Relaxed surfaces of Cs2AlO3 (C2/m)

Miller indices refer to the conventional cell with roughly a = 22.0 Å, b = 5.8 Å, c = 8.0 Å, beta = 99.3°. A slab's termination, or an adsorbate's site, needn't be the most stable one. Unless it was free, the lattice is the bulk crystal's, which may come from another functional.

A (100) slab (4 Al, 8 Cs and 12 O atoms), relaxed in r2SCAN with the first 9 atoms held:
24
Lattice="5.8211 0 0 0 8.0451 0 0 0 25.3414" pbc="T T F"
Al 0 3.347 10.88
Al 2.911 5.092 10.868
O 1.471 4.195 11.308
O 4.35 4.195 11.308
O 0 1.663 11.504
O 2.911 6.768 11.504
Cs 2.911 1.627 12.394
Cs 0 6.801 12.489
Cs 2.911 5.387 14.447
Cs 2.911 2.68 8.253
Cs 0 5.761 8.266
O 0 2.764 9.177
O 2.911 5.676 9.169
O 1.459 0.202 9.395
O 4.362 0.202 9.395
Al 0 1.079 9.797
Al 2.911 7.357 9.797
Cs 0 1.893 14.745
O 0.748 7.212 15.441
O 5.073 7.212 15.441
O 2.163 3.166 16.1
O 3.658 3.166 16.1
Cs 2.911 0.597 16.928
Cs 0 4.991 17.077

A (100) slab (4 Al, 8 Cs and 12 O atoms), relaxed in r2SCAN:
24
Lattice="5.8211 0 0 0 8.0451 0 0 0 26.3779" pbc="T T F"
Cs 0 3.748 8.275
O 2.169 2.269 8.647
O 3.652 2.269 8.647
Cs 2.911 7.808 9.149
Cs 2.911 3.82 11.055
Cs 0 1.028 11.168
O 2.911 0.913 12.018
O 0 3.859 12.031
O 1.447 6.446 12.221
O 4.374 6.446 12.221
Al 0 5.542 12.629
Al 2.911 7.288 12.676
Al 2.911 1.538 13.702
Al 0 3.285 13.749
O 1.447 2.381 14.157
O 4.374 2.381 14.157
O 0 4.967 14.347
O 2.911 7.914 14.36
Cs 0 7.799 15.21
Cs 2.911 5.006 15.323
Cs 2.911 1.019 17.229
O 2.169 6.557 17.731
O 3.652 6.557 17.731
Cs 0 5.078 18.103

A (401) slab (12 Al, 24 Cs and 36 O atoms), relaxed in r2SCAN with the first 26 atoms held:
72
Lattice="5.8211 0 0 2.9106 20.9731 0 0 0 29.0232" pbc="T T F"
Cs 5.821 7.132 12.379
Cs 2.911 19.975 12.456
Cs 5.821 12.353 12.894
O 5.821 1.997 13.129
O 2.911 6.648 13.236
Cs 5.821 17.748 13.392
Al 5.821 3.759 13.473
O 5.074 14.991 13.833
O 6.568 14.991 13.833
Cs 2.911 1.503 13.869
O 1.471 4.261 14.28
O 4.35 4.261 14.28
Al 2.911 5.256 14.371
Al 2.911 7.747 14.652
O 1.471 8.742 14.744
O 4.35 8.742 14.744
Cs 2.911 11.5 15.154
O 3.657 18.985 15.19
O 7.985 18.985 15.19
Al 5.821 9.244 15.551
Cs 2.911 16.227 15.632
O 2.911 6.355 15.787
O 5.821 11.006 15.895
Cs 5.821 0.65 16.129
Cs 5.821 5.871 16.644
Cs 5.821 14.001 16.568
Cs 5.821 0.269 8.307
Cs 5.821 5.793 8.63
O 5.821 20.894 8.896
Cs 5.821 15.569 9.02
O 2.911 15.999 9.191
Cs 5.821 10.806 9.268
Al 2.911 17.63 9.529
O 5.074 8.068 9.682
O 6.568 8.068 9.682
O 4.37 18.474 9.765
O 7.272 18.474 9.765
Al 5.821 19.444 9.92
Al 2.911 0.923 10.377
O 1.456 1.875 10.55
O 4.365 1.875 10.55
Cs 2.911 4.63 11.01
O 2.163 11.911 11.069
O 3.658 11.911 11.069
Cs 2.911 9.174 11.256
Al 5.821 2.386 11.366
O 5.821 20.42 11.421
O 5.821 4.145 11.699
Cs 2.911 14.532 11.801
Cs 5.821 19.444 17.222
O 5.821 8.858 17.324
O 2.911 13.556 17.603
Al 5.821 10.617 17.657
Cs 2.911 3.829 17.767
O 2.163 1.092 17.954
O 3.658 1.092 17.954
Cs 2.911 8.372 18.013
O 4.365 11.127 18.473
O 7.277 11.127 18.473
Al 2.911 12.08 18.646
Al 2.911 14.532 19.103
O 0.747 4.935 19.341
O 5.074 4.935 19.341
O 4.362 15.502 19.258
O 7.281 15.502 19.258
Al 5.821 16.346 19.494
Cs 5.821 2.196 19.755
O 5.821 17.977 19.832
Cs 2.911 18.407 20.003
O 2.911 13.082 20.127
Cs 5.821 7.21 20.393
Cs 5.821 12.733 20.716

A (40-1) slab (12 Al, 24 Cs and 36 O atoms), relaxed in r2SCAN:
72
Lattice="5.8211 0 0 2.9106 17.9721 0 0 0 30.1237" pbc="T T F"
Cs 2.911 13.967 8.093
O 5.821 14.302 8.708
O 5.821 1.3 8.806
Cs 2.911 5.748 8.896
Cs 2.911 9.521 8.932
Cs 2.911 1.906 8.977
Al 2.911 17.628 9.041
O 4.344 16.754 9.337
O 7.298 16.754 9.337
O 5.074 7.735 9.4
O 6.568 7.735 9.4
Al 5.821 15.852 9.575
Al 5.821 13.45 10.274
O 4.344 12.548 10.532
O 7.298 12.548 10.532
O 2.166 4.034 11.083
O 3.655 4.034 11.083
O 5.821 15.028 11.176
Cs 5.821 9.839 11.284
Cs 5.821 5.912 11.439
Al 2.911 12.107 11.424
Cs 5.821 2.145 11.637
O 2.911 10.395 11.952
Cs 2.911 15.457 12.007
Cs 2.911 7.547 13.106
O 2.911 12.681 13.125
Al 2.911 10.969 13.657
Cs 5.821 17.401 13.735
Cs 2.911 3.412 13.824
O 5.821 8.077 13.817
Cs 5.821 13.336 13.839
O 0.748 1.268 14.363
O 5.073 1.268 14.363
O 4.351 10.542 14.555
O 7.291 10.542 14.555
Al 5.821 9.614 14.766
Al 5.821 7.161 15.358
O 1.47 6.233 15.569
O 4.351 6.233 15.569
O 5.073 15.507 15.761
O 6.569 15.507 15.761
Cs 5.821 3.439 16.284
O 5.821 8.698 16.307
Cs 2.911 13.363 16.3
Cs 2.911 17.346 16.389
Al 2.911 5.806 16.466
O 2.911 4.094 16.999
Cs 2.911 9.228 17.018
Cs 2.911 1.318 18.117
O 2.911 6.38 18.171
Cs 5.821 14.63 18.487
Al 2.911 4.668 18.7
Cs 5.821 10.863 18.685
Cs 5.821 6.936 18.84
O 5.821 1.747 18.948
O 2.166 12.741 19.041
O 3.655 12.741 19.041
O 1.477 4.227 19.592
O 4.344 4.227 19.592
Al 5.821 3.325 19.85
Al 5.821 0.923 20.549
O 5.074 9.04 20.724
O 6.568 9.04 20.724
O 1.477 0.021 20.787
O 4.344 0.021 20.787
Cs 2.911 14.869 21.147
Al 5.821 17.119 21.083
Cs 2.911 7.254 21.192
Cs 2.911 11.027 21.228
O 5.821 15.475 21.317
O 5.821 2.473 21.415
Cs 2.911 2.808 22.03

A (511) slab (16 Al, 32 Cs and 48 O atoms), relaxed in r2SCAN:
96
Lattice="9.9302 0 0 -2.8704 16.8667 0 0 0 27.7248" pbc="T T F"
O 3.005 11.676 8.306
O 5.965 11.437 8.474
Cs 5.539 4.921 8.742
Cs 1.522 9.326 8.79
Cs 0.07 15.206 8.78
Cs 9.529 1.866 8.941
O -1.003 10.903 8.882
Al 7.516 11.864 8.859
O 2.659 14.731 9.069
O 2.304 2.837 9.285
Al 4.399 11.248 9.28
O 8.234 4.313 9.403
Cs 7.214 8.422 9.413
Al 2.633 13.038 9.402
Cs 5.496 15.031 9.452
Cs 1.009 5.385 9.563
Cs 4.896 1.316 9.811
O -1.844 13.082 9.938
O 7.304 3.298 9.996
O 4.39 9.659 10.02
O 3.232 3.716 10.051
O 1.081 12.689 10.205
Al -0.438 11.926 10.296
O 4.072 12.568 10.451
O -0.297 8.106 11.186
O 9.493 0.133 11.341
O 2.613 7.943 11.523
Al 4.198 8.677 11.452
O 5.555 7.515 11.657
O -0.751 11.053 11.756
Cs 1.92 2.117 12.005
Cs 7.954 5.566 12.041
O 5.8 16.073 12.186
Al 1.066 7.726 12.309
Al -0.813 9.397 12.333
Cs 6.257 11.925 12.295
Cs 2.961 14.966 12.267
O 0.734 16.742 12.344
Cs 3.927 5.187 12.464
Cs -1.48 15.087 12.454
O 4.772 0.76 12.564
Cs 7.477 1.782 12.612
Cs 2.303 11.33 12.666
O 4.663 9.515 12.985
O 0.97 6.148 13.066
O 7.559 9.149 13.071
Al 6.011 8.355 13.194
O 0.562 9.042 13.415
O 6.282 4.511 14.31
Al 0.833 5.198 14.53
O 2.181 4.038 14.74
O -0.715 4.404 14.654
O 5.874 7.404 14.659
Cs 4.541 2.222 15.059
Cs -0.633 11.77 15.113
O 2.072 12.793 15.16
Cs 2.917 8.366 15.26
Cs 5.454 15.333 15.271
Cs 0.587 1.628 15.43
Al 7.657 4.156 15.392
Al 5.778 5.826 15.416
O 3.24 13.678 15.38
O -1.827 14.346 15.539
Cs 1.013 15.454 15.457
Cs -1.11 7.986 15.684
Cs 4.924 11.436 15.72
O 7.595 2.499 15.969
O 1.289 6.038 16.068
O 4.231 5.61 16.202
Al 2.646 4.876 16.273
O 7.281 13.42 16.384
O 7.141 5.447 16.539
O 2.771 0.984 17.274
Al 7.282 1.627 17.428
O 5.763 0.864 17.52
O 2.454 3.893 17.705
O 3.612 9.836 17.674
O -0.46 10.255 17.729
O 8.688 0.47 17.787
Cs 1.948 12.237 17.914
Cs 5.835 8.168 18.161
Al 4.211 0.515 18.323
Cs -0.37 5.131 18.312
O -1.39 9.24 18.321
Cs -1.523 15.388 18.273
Al 2.445 2.305 18.444
O 4.54 10.715 18.44
O 1.314 15.688 18.655
O 7.847 2.65 18.843
Cs 7.246 11.687 18.784
Al 9.258 1.688 18.866
Cs 5.322 4.227 18.934
Cs 3.904 15.213 18.945
Cs 1.305 8.632 18.983
O 0.879 2.116 19.251
O 3.839 1.877 19.419
